Relaxed surfaces of CsSi3P2 (C2/m)

Miller indices refer to the conventional cell with roughly a = 12.8 Å, b = 3.7 Å, c = 13.5 Å, beta = 113.0°. A slab's termination, or an adsorbate's site, needn't be the most stable one. Unless it was free, the lattice is the bulk crystal's, which may come from another functional.

A (001) slab (2 Cs, 4 P and 6 Si atoms), relaxed in r2SCAN+rVV10:
12
Lattice="3.6326 0 0 -1.8163 6.4114 0 0 0 26.5708" pbc="T T F"
Cs 1.816 5.392 8.266
P 0 2.535 9.274
Si 1.816 2.228 10.583
P 0 6.395 11.035
Si 1.816 5.82 12.282
Si 1.816 3.472 12.61
Si 0 2.94 13.961
Si 0 0.591 14.289
P 1.816 0.017 15.536
Si 0 4.183 15.988
P 1.816 3.876 17.297
Cs 0 1.019 18.304

A (31-3) slab (12 Cs, 24 P and 36 Si atoms), relaxed in r2SCAN+rVV10:
72
Lattice="8.414 0 0 2.6576 13.2253 0 0 0 31.7141" pbc="T T F"
Cs 8.302 8.754 7.636
P 5.022 9.843 8.547
Si 8.434 0.347 8.703
P 10.11 11.393 8.731
Si 6.018 11.649 9.284
Si 5.752 3.012 9.443
Cs 9.258 4.394 9.923
Si 3.149 10.034 9.87
Si 2.005 0.052 10.117
Si 8.269 11.46 10.108
P 7.088 1.423 10.223
Cs 5.522 6.831 10.366
P 2.199 8.077 10.544
P 3.968 3.267 10.658
P 7.566 9.576 11.166
Si 4.136 11.403 11.466
Si 9.022 13.059 11.606
Si 3.09 1.465 11.728
Si 9.29 8.69 12.305
Si 5.958 10.401 12.595
Si 2.474 12.233 12.856
P 4.789 0.622 12.987
Cs 6.825 3.52 13.098
P 1.673 2.306 13.245
Cs 3.226 5.717 13.184
P 8.331 6.856 13.229
P 5.182 8.569 13.666
Si 10.21 10.246 13.861
Si 6.786 11.987 14.092
Si 0.782 0.544 14.351
Si 6.907 7.611 14.823
Si 3.601 9.359 15.111
Si 8.613 11.12 15.338
P 5.173 12.773 15.486
Cs 4.435 2.499 15.833
P 5.983 5.778 15.776
P 7.802 1.304 15.938
Cs 0.936 4.583 15.881
P 2.855 7.534 16.228
Si 7.83 9.187 16.376
Si 4.427 10.948 16.603
Si 9.536 12.696 16.891
Si 4.589 6.538 17.363
Si 9.656 8.32 17.622
Si 6.232 10.061 17.853
P 2.847 11.738 18.048
P 5.454 0.225 18.485
Cs 2.145 1.365 18.53
P 3.698 4.775 18.469
Cs 6.961 3.561 18.616
P 8.996 6.46 18.727
Si 5.555 8.074 18.858
Si 2.07 9.906 19.12
Si 7.153 11.617 19.409
Si 2.281 5.616 19.986
Si 7.42 7.248 20.108
Si 3.892 8.904 20.249
P 8.877 10.731 20.548
P 1.403 3.815 21.056
P 5.83 12.23 21.17
Cs 8.263 0.251 21.348
P 6.697 5.658 21.491
Si 3.366 7.03 21.597
Si 8.174 8.847 21.606
Cs 4.527 2.688 21.791
Si 4.879 10.273 21.844
Si 8.033 4.07 22.272
Si 2.011 8.658 22.43
Si 5.352 6.734 23.011
P 6.332 8.914 22.983
P 3.006 10.464 23.167
Cs 8.141 11.553 24.078

A (40-1) slab (16 Cs, 32 P and 48 Si atoms), relaxed in r2SCAN+rVV10 with the first 24 atoms held:
96
Lattice="7.2652 0 0 -1.8163 24.9181 0 0 0 29.025" pbc="T T F"
Si 1.816 13.151 13.981
Si 5.449 13.151 13.981
Si 0 9.718 14.133
Si 3.633 9.718 14.133
Si 1.816 23.883 14.1
Si 5.449 23.883 14.1
P 0 20.564 14.167
P 3.633 20.564 14.167
Cs 0 3.067 14.373
Cs 3.633 3.067 14.373
P 1.816 6.287 14.513
P 5.449 6.287 14.513
P 0 14.386 14.512
P 3.633 14.386 14.512
Cs 1.816 17.605 14.652
Cs 5.449 17.605 14.652
P 1.816 0.108 14.858
P 5.449 0.108 14.858
Si 1.816 10.955 14.892
Si 5.449 10.955 14.892
Si 1.816 21.707 14.925
Si 5.449 21.707 14.925
Si 0 7.522 15.044
Si 3.633 7.522 15.044
P 0.047 10.063 7.7
P 3.58 10.07 7.7
Cs 3.601 3.498 8.155
Cs 0.012 20.205 8.303
Cs 3.644 20.276 8.284
P 0 0.148 8.573
P 3.621 0.091 8.625
Si -0.574 12.142 8.616
Si 4.202 12.145 8.619
Si -0.025 23.625 8.677
Si 3.645 23.65 8.687
Si 5.447 9.972 8.964
Si 1.813 10.17 9.179
Cs 3.652 15.896 10.614
Si -0.003 1.103 10.678
Si 3.624 1.064 10.751
P 1.823 8.646 10.868
P 5.447 8.752 10.852
Si 0.041 11.923 10.918
Si 3.595 11.913 10.926
Si -0.018 22.79 10.982
Si 3.644 22.798 10.986
P 1.819 2.379 11.083
P 5.434 2.374 11.073
P 1.824 19.33 11.221
P 5.441 19.319 11.218
Cs -0.038 5.571 11.326
Cs -0.003 16.096 11.391
P 5.45 13.031 11.719
P 1.82 13.109 11.681
Si 3.607 9.741 11.799
Si 0.029 9.751 11.793
Si 1.81 23.909 11.813
Si 5.448 23.964 11.808
Si -0.006 20.565 11.863
Si 3.638 20.573 11.865
Si 1.822 0.099 17.16
Si 5.444 0.108 17.162
Si 1.785 10.925 17.231
Si 5.474 10.928 17.227
Si 1.823 21.626 17.217
Si 5.45 21.682 17.212
P 0 7.563 17.344
P 3.638 7.641 17.306
Cs 5.445 4.576 17.631
Cs 1.851 15.101 17.699
P 0.008 1.343 17.805
P 3.624 1.353 17.807
P -0.002 18.297 17.948
P 3.649 18.294 17.946
Si 0.018 22.792 18.039
Si 3.622 22.8 18.043
Si 1.781 8.75 18.096
Si 5.493 8.758 18.11
P 3.633 11.919 18.173
P -0.009 12.026 18.158
Si 1.825 19.569 18.347
Si 5.454 19.608 18.274
Cs 1.835 4.777 18.419
Si -0.011 10.503 19.846
Si 3.624 10.7 20.061
Si 0.027 21.94 20.337
Si 3.622 21.966 20.349
Si 2.381 8.527 20.404
Si 4.871 8.532 20.411
P 5.451 20.582 20.4
P 1.829 20.524 20.452
Cs 1.796 0.395 20.741
Cs 5.43 0.468 20.722
Cs 5.482 17.174 20.87
P 1.757 10.601 21.323
P 5.489 10.611 21.327

A (510) slab (12 Cs, 24 P and 36 Si atoms), relaxed in r2SCAN+rVV10:
72
Lattice="11.1166 0 0 3.0384 13.0191 0 0 0 28.1189" pbc="T T F"
Cs 12.079 8.707 8.031
Si 2.607 0.89 8.529
P 6.796 3.113 8.56
P 11.853 4.686 8.703
Cs 5.881 6.391 8.807
Si 7.87 1.356 9.068
Si 2.2 3.095 9.135
P 4.252 9.726 9.229
P 9.681 12.539 9.654
Si 0.739 0.481 10.011
Si 3.028 11.217 10.037
Si 4.558 0.592 10.05
Si 9.927 1.864 10.127
Si 5.493 2.673 10.344
P 3.748 4.094 10.423
Si 10.448 4.199 10.373
Cs 7.845 9.618 10.372
P 8.889 5.796 10.656
Cs 2.724 7.181 11.198
P 12.34 10.578 11.161
Si 10.806 12.162 11.69
P 6.707 12.643 11.894
Si 1.866 0.976 12.018
Si 8.689 1.288 12.067
Si 6.915 2.824 12.203
Si 2.522 3.237 12.179
P 11.764 4.522 12.256
Si 7.643 5.071 12.384
P 5.957 6.539 12.638
Cs 4.815 9.94 12.966
Cs 10.875 7.833 13.177
P 9.566 11.255 13.319
P 0.72 0.278 13.824
Si 7.967 12.797 13.773
Si 10.047 1.654 13.983
Si 5.713 2.023 14.025
Si 3.896 3.517 14.094
Si 10.679 3.887 14.136
P 8.889 5.262 14.295
Si 4.68 5.763 14.346
P 3.082 7.305 14.8
Cs 12.889 10.727 14.942
Cs 7.833 8.619 15.153
P 6.69 12.02 15.481
Si 1.966 0.47 15.735
P 8.962 1.019 15.863
Si 7.087 2.303 15.94
Si 2.694 2.716 15.916
Si 12.037 4.253 16.052
Si 7.743 4.565 16.101
P 5.941 5.917 16.224
Si 1.841 6.398 16.429
Cs 9.924 11.378 16.921
P 11.424 7.982 16.958
P 3.758 12.763 17.463
Si 10.278 1.342 17.746
P 5.862 1.446 17.696
Cs 4.803 8.941 17.747
Si 4.117 2.868 17.775
Si 10.799 3.677 17.992
Si 5.051 4.949 18.069
Si 8.87 5.059 18.108
Si 9.62 7.343 18.081
P 2.967 6.021 18.465
P 8.396 8.834 18.89
Si 7.41 2.445 18.984
Si 1.739 4.185 19.051
Cs 6.767 12.168 19.312
P 8.873 0.855 19.416
P 2.814 2.427 19.559
Si 7.003 4.651 19.589
Cs 11.686 9.852 20.088

A (112) slab (8 Cs, 16 P and 24 Si atoms), relaxed in r2SCAN+rVV10 with the first 12 atoms held:
48
Lattice="6.6637 0 0 3.0886 14.8987 0 0 0 27.8016" pbc="T T F"
Si 6.74 10.77 13.324
Si 3.268 8.826 13.464
Si 6.544 6.899 13.622
Cs 2.735 1.574 13.676
P 3.171 5.052 13.73
P 6.132 3.027 13.847
P 5.938 12.786 13.955
P 2.236 10.761 14.072
Cs 9.336 14.239 14.125
Si 5.526 8.914 14.18
Si 2.139 6.987 14.337
Si 5.33 5.043 14.478
Cs 5.001 9.517 8.028
P 8.271 8.566 8.313
P 4.372 6.031 8.407
Si 4.619 3.727 8.697
Si 2.235 6.55 8.794
Cs 3.313 0.391 9.008
Si 6.869 3.287 9.482
Si 1.117 5.223 10.389
P 6.855 1.253 10.54
Si 7.798 8.855 10.528
Si 4.325 6.828 10.611
P 3.805 3.11 10.821
P 6.935 10.857 11.057
Cs 3.665 12.285 11.095
P 3.31 8.812 11.198
Si 6.569 6.974 11.289
Si 3.135 5.076 11.527
Si 5.878 2.876 11.661
Si 6.192 12.937 16.141
Si 2.271 10.737 16.274
Si 5.501 8.84 16.512
P 2.097 7.001 16.603
Cs 1.742 3.529 16.706
P 5.135 4.956 16.744
P 8.266 12.703 16.98
Si 7.746 8.985 17.191
Si 4.272 6.959 17.274
P 5.215 14.56 17.262
Si 4.29 10.59 17.412
Si 5.201 12.526 18.32
Cs 5.668 0.523 18.793
Si 3.171 9.263 19.008
Si 7.451 12.086 19.104
P 7.698 9.782 19.395
P 3.799 7.247 19.489
Cs 7.069 6.296 19.774

A (51-2) slab (10 Cs, 20 P and 30 Si atoms), relaxed in r2SCAN+rVV10 with the first 22 atoms held:
60
Lattice="11.1166 0 0 -2.1431 12.2877 0 0 0 26.8294" pbc="T T F"
Si 10.569 2.739 11.58
Cs -0.504 7.243 11.6
Si -0.267 11.337 11.897
Si 6.528 11.67 12.072
P 8.901 4.052 12.354
P 4.5 8.352 12.38
Si 6.874 0.734 12.663
Si 2.552 1.067 12.837
Cs 2.789 5.161 13.134
Si 2.832 9.665 13.154
P 0.747 2.325 13.417
P -1.429 10.098 13.412
Si 7.601 2.758 13.675
Cs 7.645 7.262 13.695
Si 7.882 11.356 13.992
Si 3.56 11.689 14.167
P 5.933 4.071 14.449
P 1.533 8.372 14.475
Si 3.906 0.753 14.758
Si 10.701 1.087 14.932
Cs -0.179 5.18 15.229
Si -0.135 9.685 15.249
P -0.744 8.24 8.192
Cs 9.064 4.878 8.255
Si 2.598 0.142 8.578
Cs 2.664 8.018 8.601
P 6.644 2.248 9.222
Si 8.972 9.385 9.191
P 4.576 10.842 9.287
Si 7.871 0.507 9.4
Si 2.212 2.006 9.906
Si -1.433 11.588 9.86
Si 2.416 11.64 9.925
P 0.774 3.693 10.027
P 7.249 8.391 10.152
Si 9.967 0.635 10.517
Cs 5.86 5.202 10.844
Si 5.473 1.226 10.865
Si 5.692 9.718 11.056
P 1.544 10.085 11.324
P 3.736 2.493 11.494
P 6.698 9.931 15.335
P 8.89 2.339 15.505
Si 4.742 2.705 15.773
Cs 4.574 7.221 15.986
Si 4.961 11.198 15.964
Si 0.467 11.788 16.312
P 3.185 4.033 16.677
P -1.457 8.73 16.802
Si 8.018 0.783 16.904
Si 8.222 10.417 16.924
Si 0.75 0.836 16.969
Si 2.562 11.916 17.429
P 5.858 1.581 17.542
Si 1.462 3.038 17.638
P 3.789 10.176 17.607
Cs 7.77 4.406 18.228
Si 7.836 12.281 18.252
P 0.061 4.184 18.637
Cs 1.37 7.546 18.574
